Relaxed structures from a DFT study of an O vacancy near the interface of orthorhombic Hf0.5Zr0.5O2(100) on amorphous SiO2

They can include metastable forms and reference structures, such as a clean host or a free molecule. Learned potentials proposed many of the starting structures, and made any amorphous part.

A periodic cell (Hf25O173Si37Zr25, charge -1, net moment 1 μB), relaxed in r2SCAN:
260
Lattice="11.3069 0 0 0.0483 11.343 0 0 0 25.8547" pbc="T T T"
O 9.694 8.002 0.004
O 11.184 10.274 0.02
O 6.716 1.08 0.162
O 2.883 6.012 0.166
O 4.944 7.654 0.235
O 9.299 1.888 0.276
O 0.348 6.787 0.318
O 7.264 8.86 0.262
O 4.875 4.115 0.4
O 2.439 10.935 0.373
Zr 2.409 1.851 0.955
Zr 9.122 4.128 0.952
Hf 1.103 4.984 0.959
Hf 3.562 9.339 1.119
Zr 11.311 8.619 1.193
Zr 4.655 5.839 1.31
Zr 6.823 10.716 1.309
Hf 10.453 0.616 1.434
Hf 5.91 2.784 1.381
Hf 8.239 7.421 1.402
O 8.8 10.743 1.745
O 4.224 1.619 1.822
O 10.928 3.69 1.825
O 6.614 6.214 1.843
O 1.874 8.421 1.871
O 0.922 1.099 2.435
O 7.696 3.334 2.42
O 2.043 3.418 2.42
O 5.318 10.089 2.419
O 8.913 5.617 2.581
O 9.928 7.933 2.559
O 6.475 1.053 2.744
O 3.2 5.581 2.664
O 4.175 7.908 2.67
O 11.058 10.249 2.679
O 0.706 6.117 2.928
O 5.308 4.106 2.972
O 7.493 8.683 2.971
O 3.007 10.661 2.987
O 9.783 1.624 3.101
Zr 0.308 2.837 3.617
Zr 7.076 5.137 3.644
Zr 2.43 7.329 3.626
Zr 4.512 0.589 3.684
Zr 9.297 9.704 3.723
Hf 7.945 1.81 4.01
Hf 3.466 4.066 4.012
Hf 10.323 6.29 4.019
Hf 5.651 8.621 3.966
Hf 1.296 10.932 3.981
O 10.363 4.231 4.518
O 5.843 6.552 4.47
O 1.245 8.79 4.49
O 8.097 11.093 4.518
O 7.285 3.558 5.04
O 0.432 1.294 5.064
O 2.755 5.816 5.131
O 9.576 8.085 5.056
O 5.05 10.354 5.057
O 1.748 3.531 5.215
O 8.485 5.82 5.223
O 6.205 1.272 5.346
O 3.944 8.088 5.261
O 10.714 10.379 5.271
O 4.69 4.285 5.71
O 0.196 6.513 5.721
O 6.963 8.81 5.682
O 9.14 2.009 5.771
O 2.435 11.022 5.759
Zr 2.314 1.756 6.238
Zr 9.112 4.065 6.293
Zr 4.582 6.358 6.273
Zr 0.093 8.632 6.255
Zr 6.858 10.881 6.29
Hf 10.367 0.633 6.61
Hf 5.832 2.865 6.618
Hf 8.134 7.422 6.586
Hf 3.664 9.669 6.626
Hf 1.388 5.12 6.654
O 4.144 1.694 7.146
O 6.439 6.232 7.108
O 1.939 8.528 7.131
O 10.963 3.962 7.154
O 8.684 10.825 7.179
O 0.82 1.122 7.621
O 9.9 7.952 7.643
O 7.611 3.434 7.71
O 3.161 5.655 7.705
O 5.421 10.226 7.685
O 8.79 5.682 7.844
O 11.047 10.209 7.826
O 4.291 7.979 7.874
O 6.53 1.157 7.992
O 1.997 3.405 7.95
O 0.762 6.253 8.347
O 7.524 8.553 8.337
O 9.761 1.766 8.43
O 5.232 3.936 8.416
O 3.074 10.805 8.395
Zr 0.19 2.887 8.946
Zr 6.942 5.216 8.898
Zr 2.508 7.434 8.879
Zr 9.226 9.741 8.884
Zr 4.75 0.64 8.967
Hf 1.218 10.844 9.138
Hf 10.217 6.431 9.174
Hf 7.928 1.939 9.342
Hf 3.425 4.052 9.341
Hf 5.711 8.712 9.295
O 5.697 6.608 9.687
O 1.216 8.778 9.652
O 10.316 4.366 9.821
O 3.526 1.973 9.982
O 8.288 11.287 9.976
O 0.624 1.221 10.133
O 9.617 8.164 10.241
O 2.732 5.834 10.271
O 5.158 10.47 10.279
O 7.302 3.714 10.419
O 8.414 5.991 10.401
O 10.718 10.393 10.365
O 6.189 1.468 10.649
O 1.604 3.554 10.643
O 3.901 8.214 10.558
O 11.322 6.563 11.021
O 7.033 8.962 10.951
O 4.663 4.302 11.063
O 2.268 10.851 11.134
O 9.165 2.223 11.156
Zr 0.153 8.685 11.447
Zr 2.186 1.569 11.519
Zr 9.054 4.295 11.491
Zr 4.469 6.412 11.455
Hf 10.01 0.435 11.665
Zr 6.761 10.979 11.691
Hf 8.256 7.574 11.834
Hf 1.243 5.282 11.855
Hf 5.918 3.062 12.116
O 6.404 6.396 12.164
O 1.846 8.249 12.304
Hf 3.377 9.525 12.298
O 10.874 4.013 12.525
O 0.277 1.5 12.634
O 8.489 11.128 12.605
O 3.014 5.828 12.849
O 9.904 8.209 12.892
O 3.491 1.021 12.976
O 8.799 5.831 13.002
O 10.998 10.357 12.95
O 5.181 10.407 13.108
O 6.106 1.288 13.162
O 7.462 3.83 13.246
O 4.633 7.764 13.195
O 1.905 3.299 13.28
Si 0.291 2.896 13.422
O 7.311 8.314 13.537
O 4.552 3.447 13.6
Si 6.127 7.266 13.575
Si 4.807 0.525 13.794
O 0.801 5.877 13.786
Si 10.35 9.31 14.019
Si 7.83 5.178 14.151
O 2.722 9.89 14.173
Si 2.279 6.147 14.332
Si 3.173 3.535 14.392
O 6.509 6.052 14.629
O 0.315 8.75 14.833
O 11.058 2.722 14.888
O 9.218 9.63 15.136
O 2.892 4.91 15.19
O 2.543 7.466 15.204
Si 1.891 8.956 15.176
O 4.766 0.688 15.425
O 2.865 2.374 15.488
O 8.711 4.998 15.495
O 0.377 0.311 15.976
Si 11.083 1.787 16.202
Si 4.106 1.849 16.375
O 9.528 7.372 16.459
O 9.529 1.593 16.605
O 5.065 3.168 16.55
Si 9.23 8.966 16.627
Si 9.422 5.783 16.731
O 1.808 9.573 16.698
O 10.82 5.027 17.063
Si 0.568 10.512 17.145
O 0.562 2.644 17.327
O 7.51 3.087 17.328
O 7.806 9.171 17.43
O 10.47 9.701 17.396
Si 6.049 3.591 17.762
O 3.676 1.417 17.885
Si 8.713 2.181 17.864
Si 11.1 3.824 18.129
O 8.644 5.579 18.119
O 6.105 5.167 18.166
O 0.825 0.007 18.501
O 8.093 0.946 18.686
O 9.749 3.106 18.713
Si 7.093 8.93 18.898
Si 7.35 5.821 19.017
O 5.579 2.748 19.058
O 5.479 9.067 19.186
O 0.681 4.341 19.347
O 7.334 7.396 19.298
Si 4.262 1.857 19.351
O 1.298 6.913 19.695
O 7.803 9.968 19.914
Si 8.459 0.072 19.991
Si 0.333 10.964 19.976
O 4.713 0.533 20.134
O 0.584 9.388 20.069
O 10.082 11.249 20.101
O 3.311 2.672 20.399
O 7.487 5.082 20.44
Si 1.18 5.448 20.382
O 3.107 8.735 20.428
Si 1.569 8.247 20.583
Si 4.715 8.801 20.619
O 2.651 5.109 20.924
O 1.004 0.461 21.133
O 5.098 4.378 21.205
O 7.988 0.896 21.272
Si 3.588 3.919 21.439
O 5.224 7.452 21.361
Si 4.698 0.17 21.719
Si 6.596 4.634 21.711
O 0.201 5.536 21.671
O 5.1 9.948 21.702
O 1.078 7.957 22.102
O 7.236 3.271 22.269
O 3.269 0.409 22.367
Si 7.243 1.675 22.44
O 5.744 1.083 22.542
Si 1.701 0.666 22.565
Si 0.469 6.634 22.845
O 6.512 5.782 22.853
Si 5.476 7.035 22.915
O 3.399 3.682 23.033
O 1.418 2.152 23.138
O 4.093 6.689 23.654
O 10.411 6.784 23.686
O 1.226 10.937 23.668
O 8.084 1.401 23.795
O 6.173 8.239 23.766
O 1.633 6.222 23.864
Si 2.524 2.863 24.138
Si 2.838 6.967 24.686
O 3.319 1.737 24.961
O 2.662 8.495 25.166
Si 7.915 1.916 25.295
Si 10.2 6.454 25.281
Si 5.875 8.693 25.278
Si 1.135 11.11 25.261
O 1.877 3.597 25.479
O 10.695 4.805 25.52
O 7.435 3.421 25.64
O 5.201 10.119 25.654
O 0.584 1.238 25.769
O 8.651 5.911 25.819

A periodic cell (Hf25O173Si37Zr25, charge -2), relaxed in r2SCAN:
260
Lattice="11.3069 0 0 0.0483 11.343 0 0 0 25.8547" pbc="T T T"
O 11.166 10.268 0.003
O 6.691 1.081 0.172
O 2.872 6.003 0.167
O 4.931 7.643 0.233
O 9.278 1.887 0.263
O 0.333 6.776 0.309
O 7.248 8.86 0.276
O 4.851 4.101 0.421
O 2.422 10.93 0.365
Zr 2.395 1.851 0.966
Zr 9.105 4.122 0.957
Hf 1.083 4.966 0.953
Hf 3.552 9.346 1.141
Zr 11.304 8.613 1.183
Zr 4.641 5.834 1.321
Zr 6.797 10.724 1.337
Hf 10.421 0.612 1.421
Hf 5.889 2.771 1.406
Hf 8.227 7.414 1.405
O 8.78 10.739 1.744
O 10.911 3.686 1.822
O 6.602 6.203 1.845
O 4.194 1.628 1.869
O 1.863 8.399 1.86
O 0.887 1.088 2.398
O 7.686 3.318 2.409
O 2.031 3.437 2.37
O 5.302 10.052 2.415
O 9.926 7.919 2.549
O 8.898 5.608 2.581
O 3.207 5.574 2.683
O 4.165 7.891 2.673
O 11.05 10.24 2.661
O 6.431 1.047 2.769
O 0.702 6.107 2.922
O 2.989 10.617 2.947
O 5.303 4.078 2.996
O 7.497 8.674 2.975
O 9.767 1.609 3.091
Zr 0.335 2.814 3.611
Zr 2.42 7.323 3.627
Zr 7.069 5.124 3.657
Zr 9.304 9.691 3.721
Zr 4.383 0.593 3.755
Hf 7.933 1.789 4.012
Hf 3.473 4.066 4.05
Hf 10.322 6.263 4.017
Hf 5.654 8.615 3.96
Hf 1.286 10.959 3.959
O 10.36 4.221 4.517
O 5.85 6.555 4.467
O 1.263 8.806 4.495
O 8.105 11.072 4.515
O 7.283 3.54 5.021
O 0.394 1.287 5.082
O 2.755 5.827 5.142
O 9.581 8.074 5.05
O 5.084 10.336 5.05
O 1.72 3.572 5.195
O 8.479 5.809 5.228
O 3.948 8.096 5.26
O 10.727 10.372 5.268
O 6.24 1.247 5.381
O 2.586 11.083 5.647
O 4.72 4.354 5.714
O 0.202 6.52 5.712
O 6.973 8.796 5.684
O 9.137 1.995 5.774
Zr 2.353 1.769 6.092
Zr 0.101 8.626 6.244
Zr 9.099 4.038 6.286
Zr 4.588 6.379 6.277
Zr 6.879 10.864 6.293
Hf 10.389 0.637 6.621
Hf 5.744 2.826 6.598
Hf 8.143 7.415 6.585
Hf 3.695 9.678 6.622
Hf 1.385 5.127 6.662
O 6.445 6.259 7.118
O 1.949 8.566 7.123
O 10.953 3.974 7.158
O 8.7 10.825 7.185
O 4.118 1.717 7.259
O 0.852 1.12 7.628
O 9.902 7.954 7.644
O 7.592 3.428 7.703
O 3.16 5.679 7.705
O 5.432 10.228 7.694
O 8.791 5.678 7.846
O 11.058 10.207 7.822
O 4.299 7.991 7.88
O 6.531 1.145 8.018
O 1.987 3.446 7.96
O 0.761 6.284 8.34
O 7.531 8.566 8.344
O 9.766 1.771 8.43
O 5.226 3.965 8.418
O 3.083 10.783 8.392
Zr 0.206 2.885 8.931
Zr 6.938 5.21 8.878
Zr 2.512 7.448 8.872
Zr 9.237 9.744 8.88
Zr 4.747 0.645 8.977
Hf 1.226 10.866 9.122
Hf 10.216 6.432 9.168
Hf 7.925 1.945 9.326
Hf 3.424 4.053 9.334
Hf 5.719 8.716 9.3
O 5.705 6.617 9.695
O 1.223 8.787 9.651
O 10.329 4.371 9.826
O 3.538 1.984 10.022
O 8.303 11.292 9.988
O 0.623 1.227 10.145
O 9.622 8.166 10.243
O 2.734 5.838 10.267
O 5.152 10.459 10.306
O 7.301 3.716 10.418
O 8.418 5.993 10.401
O 10.726 10.398 10.358
O 3.898 8.214 10.562
O 6.197 1.469 10.661
O 1.605 3.557 10.653
O 11.332 6.572 11.017
O 7.042 8.965 10.963
O 4.668 4.31 11.071
O 2.278 10.859 11.132
O 9.166 2.231 11.157
Zr 4.477 6.412 11.449
Zr 0.163 8.693 11.435
Zr 2.186 1.574 11.524
Zr 9.059 4.295 11.479
Hf 10.007 0.442 11.652
Zr 6.767 10.983 11.695
Hf 1.246 5.285 11.845
Hf 8.264 7.573 11.83
Hf 5.921 3.063 12.107
O 6.413 6.393 12.167
O 1.851 8.267 12.311
Hf 3.39 9.534 12.279
O 10.874 4.023 12.529
O 0.267 1.504 12.644
O 8.494 11.138 12.615
O 3.014 5.834 12.844
O 9.912 8.21 12.89
O 11.001 10.364 12.943
O 3.484 1.021 12.993
O 8.806 5.83 13.004
O 5.186 10.409 13.119
O 6.104 1.294 13.17
O 7.462 3.829 13.249
O 4.641 7.762 13.196
O 1.903 3.303 13.286
Si 0.288 2.903 13.42
O 7.321 8.31 13.545
O 4.554 3.451 13.604
Si 6.134 7.265 13.573
Si 4.806 0.527 13.797
O 0.8 5.886 13.783
Si 10.354 9.318 14.008
Si 7.832 5.177 14.144
O 2.735 9.897 14.171
Si 2.279 6.156 14.323
Si 3.174 3.544 14.388
O 6.515 6.052 14.633
O 0.317 8.768 14.837
O 11.06 2.736 14.893
O 9.221 9.633 15.13
O 2.893 4.92 15.188
O 2.541 7.473 15.203
Si 1.897 8.966 15.165
O 4.767 0.692 15.432
O 2.866 2.389 15.495
O 8.713 4.994 15.494
O 0.378 0.318 15.971
Si 11.09 1.795 16.198
Si 4.107 1.857 16.373
O 9.531 7.372 16.458
O 9.537 1.599 16.611
O 5.073 3.17 16.558
Si 9.234 8.966 16.617
Si 9.424 5.782 16.724
O 1.813 9.581 16.694
O 10.823 5.031 17.065
Si 0.568 10.514 17.135
O 0.57 2.647 17.328
O 7.518 3.087 17.343
O 7.808 9.169 17.425
O 10.47 9.703 17.392
Si 6.054 3.586 17.771
O 3.67 1.427 17.884
Si 8.726 2.183 17.873
Si 11.111 3.829 18.128
O 8.646 5.578 18.115
O 6.107 5.161 18.179
O 0.813 0.013 18.493
O 8.113 0.946 18.696
O 9.762 3.111 18.721
Si 7.098 8.926 18.892
Si 7.357 5.819 19.02
O 5.585 2.735 19.064
O 5.483 9.057 19.186
O 0.697 4.348 19.342
O 7.342 7.394 19.296
Si 4.26 1.853 19.35
O 1.325 6.912 19.699
O 7.807 9.965 19.908
Si 8.467 0.066 19.999
Si 0.341 10.96 19.972
O 4.693 0.517 20.121
O 0.604 9.386 20.051
O 10.088 11.232 20.122
O 3.32 2.669 20.405
O 7.498 5.087 20.445
Si 1.193 5.449 20.386
O 3.12 8.741 20.449
Si 1.58 8.248 20.589
Si 4.73 8.797 20.627
O 2.658 5.101 20.936
O 1.018 0.458 21.123
O 5.108 4.378 21.202
O 7.986 0.885 21.279
Si 3.6 3.914 21.449
O 5.233 7.45 21.37
Si 4.696 0.165 21.71
Si 6.604 4.637 21.715
O 0.201 5.541 21.663
O 5.134 9.951 21.695
O 1.064 7.961 22.098
O 7.25 3.271 22.259
O 3.269 0.371 22.367
Si 7.236 1.676 22.439
O 5.728 1.108 22.514
Si 1.705 0.656 22.564
Si 0.464 6.635 22.848
O 6.517 5.781 22.857
Si 5.476 7.032 22.93
O 3.42 3.67 23.039
O 1.438 2.149 23.12
O 4.091 6.676 23.655
O 10.403 6.777 23.68
O 1.212 10.935 23.66
O 8.052 1.39 23.8
O 6.166 8.239 23.777
O 1.635 6.22 23.852
Si 2.533 2.854 24.142
Si 2.834 6.963 24.693
O 3.321 1.73 24.968
O 2.651 8.491 25.155
Si 7.884 1.917 25.301
Si 10.185 6.445 25.28
Si 5.862 8.693 25.294
Si 1.119 11.109 25.258
O 1.865 3.595 25.457
O 10.676 4.794 25.507
O 7.412 3.424 25.633
O 5.184 10.118 25.659
O 0.568 1.239 25.751
O 8.637 5.905 25.818
O 9.679 7.995 25.851

A periodic cell (Hf25O173Si37Zr25, charge -2), relaxed in r2SCAN:
260
Lattice="11.3069 0 0 0.0483 11.343 0 0 0 25.8547" pbc="T T T"
O 11.165 10.297 0.018
O 6.68 1.078 0.188
O 9.274 1.886 0.244
O 2.843 6.018 0.297
O 0.288 6.782 0.331
O 4.902 7.65 0.269
O 7.233 8.867 0.267
O 2.433 10.96 0.36
O 4.868 4.164 0.452
Zr 9.083 4.14 0.918
Hf 1.022 4.952 0.893
Zr 2.385 1.863 0.966
Zr 11.305 8.635 1.188
Hf 3.543 9.348 1.168
Zr 6.801 10.707 1.35
Hf 10.42 0.639 1.43
Hf 5.923 2.818 1.398
Zr 4.633 5.856 1.448
Hf 8.234 7.443 1.401
O 8.786 10.771 1.739
O 10.865 3.691 1.793
O 6.612 6.255 1.856
O 1.843 8.447 1.892
O 4.102 1.967 2.141
O 1.961 3.494 2.294
O 0.898 1.111 2.406
O 7.726 3.313 2.381
O 5.29 10.063 2.425
O 9.932 7.943 2.548
O 8.91 5.631 2.556
O 4.147 7.895 2.679
O 11.053 10.265 2.67
O 6.386 1.063 2.755
O 3.327 5.526 2.942
O 0.718 6.104 2.921
O 7.503 8.732 2.945
O 2.996 10.703 2.93
O 5.41 4.117 2.97
O 9.774 1.619 3.103
Zr 0.317 2.859 3.608
Zr 7.105 5.159 3.652
Zr 2.416 7.277 3.652
Zr 9.306 9.714 3.727
Zr 4.431 0.592 3.845
Hf 3.542 3.602 3.795
Hf 7.926 1.798 4.006
Hf 10.326 6.282 4.015
Hf 5.666 8.621 3.971
Hf 1.292 10.966 3.961
O 10.354 4.229 4.498
O 5.896 6.577 4.471
O 1.28 8.833 4.519
O 8.102 11.097 4.507
O 7.271 3.556 5.007
O 9.567 8.104 5.038
O 0.429 1.321 5.069
O 1.816 3.643 5.132
O 5.114 10.339 5.072
O 8.492 5.819 5.222
O 4.018 8.13 5.259
O 10.737 10.396 5.269
O 6.242 1.25 5.377
O 2.591 6.131 5.369
O 4.584 4.335 5.613
O 2.651 11.152 5.606
O 7.003 8.82 5.671
O 9.136 2.005 5.755
O 0.082 6.511 5.757
Zr 2.338 1.835 6.141
Zr 4.534 6.34 6.218
Zr 0.095 8.626 6.246
Zr 9.095 4.05 6.291
Zr 6.883 10.877 6.311
Hf 5.698 2.878 6.528
Hf 10.383 0.649 6.611
Hf 8.128 7.418 6.579
Hf 3.691 9.682 6.62
Hf 1.394 5.152 6.661
O 10.95 3.943 7.133
O 6.425 6.249 7.104
O 1.936 8.622 7.141
O 4.116 1.73 7.226
O 8.708 10.837 7.18
O 0.852 1.112 7.597
O 9.882 7.966 7.647
O 7.588 3.431 7.68
O 5.424 10.227 7.687
O 3.187 5.643 7.774
O 8.788 5.68 7.841
O 11.046 10.212 7.824
O 1.989 3.424 7.926
O 4.277 7.997 7.878
O 6.531 1.138 8.001
O 0.761 6.301 8.338
O 7.519 8.575 8.335
O 9.766 1.769 8.421
O 5.222 3.956 8.38
O 3.082 10.812 8.379
Zr 0.198 2.887 8.918
Zr 6.921 5.213 8.854
Zr 2.516 7.448 8.872
Zr 9.234 9.747 8.878
Zr 4.752 0.655 8.963
Hf 1.227 10.851 9.113
Hf 10.208 6.442 9.163
Hf 7.914 1.952 9.305
Hf 3.419 4.078 9.32
Hf 5.708 8.715 9.29
O 5.696 6.619 9.692
O 1.223 8.786 9.66
O 10.33 4.375 9.81
O 3.539 1.987 10.005
O 8.299 11.296 9.984
O 0.636 1.225 10.115
O 9.616 8.172 10.243
O 2.721 5.853 10.287
O 5.155 10.47 10.286
O 7.3 3.719 10.402
O 8.415 5.997 10.393
O 10.724 10.4 10.359
O 6.194 1.476 10.641
O 1.601 3.564 10.628
O 3.898 8.222 10.569
O 4.668 4.316 11.047
O 11.319 6.571 11.018
O 7.033 8.964 10.96
O 9.167 2.233 11.141
O 2.276 10.856 11.127
Zr 4.474 6.418 11.45
Zr 0.156 8.695 11.438
Zr 2.189 1.575 11.501
Zr 9.058 4.297 11.465
Hf 9.993 0.442 11.647
Zr 6.762 10.985 11.677
Hf 1.241 5.288 11.84
Hf 8.258 7.573 11.826
Hf 5.922 3.068 12.086
O 6.411 6.388 12.167
O 1.843 8.268 12.317
Hf 3.381 9.536 12.283
O 10.87 4.017 12.526
O 0.266 1.503 12.622
O 8.484 11.139 12.612
O 3.013 5.83 12.844
O 9.907 8.209 12.893
O 10.99 10.366 12.948
O 3.479 1.018 12.982
O 8.807 5.827 12.997
O 6.099 1.297 13.148
O 5.183 10.409 13.107
O 7.463 3.825 13.236
O 4.641 7.757 13.203
O 1.907 3.299 13.267
Si 0.293 2.895 13.409
O 7.32 8.304 13.546
O 4.555 3.453 13.588
Si 6.134 7.258 13.575
Si 4.805 0.529 13.781
O 0.797 5.88 13.782
Si 10.351 9.314 14.011
Si 7.836 5.169 14.136
O 2.735 9.894 14.178
Si 2.277 6.148 14.321
Si 3.175 3.54 14.373
O 6.521 6.043 14.632
O 0.316 8.767 14.838
O 11.099 2.719 14.893
O 9.223 9.622 15.142
O 2.89 4.91 15.182
O 2.539 7.463 15.202
Si 1.898 8.956 15.166
O 4.775 0.694 15.417
O 2.873 2.385 15.483
O 8.719 4.981 15.486
O 0.397 0.305 15.998
Si 11.113 1.787 16.204
Si 4.111 1.852 16.363
O 9.545 7.353 16.459
O 9.555 1.6 16.602
O 5.077 3.163 16.567
Si 9.244 8.945 16.624
Si 9.43 5.763 16.72
O 1.819 9.556 16.701
O 10.827 5.01 17.067
Si 0.579 10.49 17.151
O 0.584 2.635 17.346
O 7.526 3.065 17.345
O 7.82 9.136 17.438
O 10.478 9.683 17.404
Si 6.064 3.559 17.782
O 3.668 1.411 17.87
Si 8.74 2.166 17.869
Si 11.116 3.817 18.14
O 8.65 5.558 18.11
O 6.118 5.128 18.213
O 0.885 11.305 18.523
O 8.138 0.917 18.683
O 9.767 3.093 18.727
Si 7.118 8.897 18.908
Si 7.376 5.794 19.037
O 5.599 2.684 19.062
O 5.503 9.014 19.202
Si 4.262 1.817 19.34
O 7.367 7.369 19.325
O 0.687 4.347 19.362
O 1.337 6.902 19.73
O 7.825 9.948 19.915
Si 8.481 0.052 19.998
Si 0.352 10.938 20.003
O 4.668 0.47 20.108
O 0.594 9.363 20.14
O 10.102 11.227 20.142
O 3.338 2.641 20.406
Si 1.209 5.433 20.409
O 3.133 8.753 20.438
O 7.533 5.072 20.467
Si 1.608 8.232 20.624
Si 4.742 8.77 20.64
O 2.681 5.073 20.935
O 1.036 0.46 21.134
O 5.136 4.357 21.174
O 7.987 0.884 21.265
Si 3.632 3.89 21.437
O 5.184 7.415 21.409
Si 4.706 0.131 21.7
Si 6.618 4.624 21.725
O 0.247 5.517 21.709
O 5.174 9.926 21.695
O 1.171 7.915 22.15
O 7.26 3.26 22.28
O 3.288 0.307 22.389
Si 7.236 1.662 22.433
O 5.723 1.105 22.485
Si 1.731 0.631 22.573
O 6.5 5.759 22.873
Si 0.513 6.612 22.892
O 3.481 3.653 23.034
Si 5.446 6.998 22.969
O 1.513 2.125 23.143
O 4.081 6.628 23.729
O 10.428 6.814 23.674
O 1.207 10.93 23.671
O 8.033 1.35 23.799
O 6.13 8.219 23.798
O 1.635 6.177 23.95
Si 2.602 2.85 24.149
Si 2.838 6.94 24.78
O 3.407 1.766 25.027
O 2.628 8.478 25.194
Si 7.873 1.897 25.294
Si 10.163 6.48 25.264
Si 5.832 8.687 25.312
Si 1.118 11.125 25.266
O 1.881 3.591 25.434
O 10.648 4.807 25.453
O 7.401 3.413 25.601
O 0.581 1.265 25.749
O 5.166 10.121 25.671
O 8.622 5.937 25.796
O 9.669 8.032 25.836
